Relaxed structures: RuAl(110) on Sc2O3(110) (bixbyite structure)

The metal film is strained to fit the substrate, and the learned potential PET-MAD placed it. DFT then relaxed the substrate's upper half and the film's two nearest planes, with the rest of the film rigid.

The substrate's slab alone (48 O and 32 Sc atoms), relaxed in r2SCAN+rVV10:
80
Lattice="-2.8328 8.0123 0 -8.4983 0 0 0 0 32.2022" pbc="T T F"
O -3.142 1.201 5.5
O -3.72 6.732 5.508
Sc -7.443 5.086 5.617
O -8.065 7.026 5.58
O -6.386 3.327 5.669
Sc -4.467 2.662 5.793
O -9.337 4.728 5.83
Sc -10.151 6.725 5.796
O -7.642 0.672 5.874
Sc -1.221 0.722 5.96
O -3.653 3.979 7
Sc -6.903 7.855 7.01
Sc -7.137 2.012 7.245
O -6.36 5.746 7.156
O -9.188 2.316 7.304
Sc -4.261 5.977 7.326
O -5.024 1.665 7.42
Sc -1.625 4.112 7.621
O -2.196 6.198 7.683
O -4.843 7.965 7.674
O -7.681 0.731 8.933
Sc -4.477 3.147 8.888
O -7.677 7.304 8.915
O -6.605 3.238 8.996
Sc -1.202 1.279 9.107
Sc -6.884 5.287 9.134
O -8.908 4.862 9.195
O -2.437 3.002 9.269
O -4.722 5.174 9.267
Sc -9.705 6.878 9.362
O -2.162 0.096 10.507
Sc -6.889 1.864 10.559
O -4.737 2.042 10.587
Sc -1.422 4.009 10.836
O -2.42 5.863 10.77
Sc -7.082 8.01 10.808
O -8.91 2.149 10.91
O -6.601 5.97 11.083
Sc -4.452 6.153 11.085
O -9.168 7.912 11.157
Sc -1.623 1.147 12.319
O -6.604 2.821 12.402
O -8.908 4.99 12.41
O -2.429 3.139 12.473
Sc -4.459 2.721 12.59
Sc -10.119 6.715 12.57
O -3.655 0.722 12.72
O -4.739 4.774 12.662
O -3.655 7.283 12.732
Sc -6.884 4.873 12.848
O -0.678 1.776 14.045
O -9.3 7.995 13.977
Sc -9.713 3.849 14.051
Sc -7.085 2.002 14.259
Sc -4.259 6.008 14.293
O -6.333 6.34 14.259
O -2.172 5.66 14.366
Sc -4.47 0.152 14.513
O -5.009 2.231 14.574
O -7.677 4.009 14.651
Sc -10.151 7.106 15.805
O -2.044 3.248 15.867
O -4.857 4.715 15.919
O -3.761 7.242 15.9
O -7.569 1.198 16.133
Sc -1.217 1.267 16.063
Sc -6.862 5.294 16.142
O -3.283 0.88 16.156
O -8.081 7.011 16.218
Sc -4.114 2.84 16.459
O -7.792 4.085 17.477
Sc -4.012 5.781 17.463
O -10.416 5.99 17.459
Sc -1.465 3.984 17.646
Sc -7.094 7.987 17.609
O -5.344 1.708 17.816
Sc -7.347 2.216 17.805
O -5.894 6.429 17.837
O -0.845 1.958 17.983
O -3.442 3.921 18.064

The strained film alone (24 Al and 24 Ru atoms), relaxed in r2SCAN+rVV10:
48
Lattice="-2.8328 8.0123 0 -8.4983 0 0 0 0 32.2022" pbc="T T F"
Ru -1.136 0.228 19.979
Al -3.497 0.895 19.983
Ru -5.857 1.563 19.979
Al -8.218 2.231 19.983
Ru -2.08 2.898 19.979
Al -4.441 3.566 19.983
Ru -6.802 4.234 19.979
Al -9.162 4.902 19.983
Ru -3.025 5.569 19.979
Al -5.385 6.237 19.983
Ru -7.746 6.905 19.979
Al -10.107 7.572 19.983
Ru -7.746 0.895 22.149
Ru -3.969 2.23 22.149
Ru -8.69 3.566 22.149
Ru -4.913 4.901 22.149
Ru -9.635 6.236 22.149
Ru -5.858 7.572 22.149
Al -5.386 0.227 22.17
Al -1.609 1.563 22.17
Al -6.33 2.898 22.17
Al -2.553 4.233 22.17
Al -7.274 5.569 22.17
Al -3.497 6.904 22.17
Ru -1.136 0.227 24.312
Al -3.497 0.895 24.312
Ru -5.858 1.562 24.312
Al -8.218 2.23 24.312
Ru -2.081 2.898 24.312
Al -4.441 3.565 24.312
Ru -6.802 4.233 24.312
Al -9.163 4.901 24.312
Ru -3.025 5.568 24.312
Al -5.386 6.236 24.312
Ru -7.746 6.904 24.312
Al -10.107 7.572 24.312
Al -5.386 0.227 26.417
Ru -7.746 0.895 26.417
Al -1.609 1.562 26.417
Ru -3.969 2.23 26.417
Al -6.33 2.898 26.417
Ru -8.691 3.565 26.417
Al -2.553 4.233 26.417
Ru -4.913 4.901 26.417
Al -7.274 5.569 26.417
Ru -9.635 6.236 26.417
Al -3.497 6.904 26.417
Ru -5.858 7.571 26.417
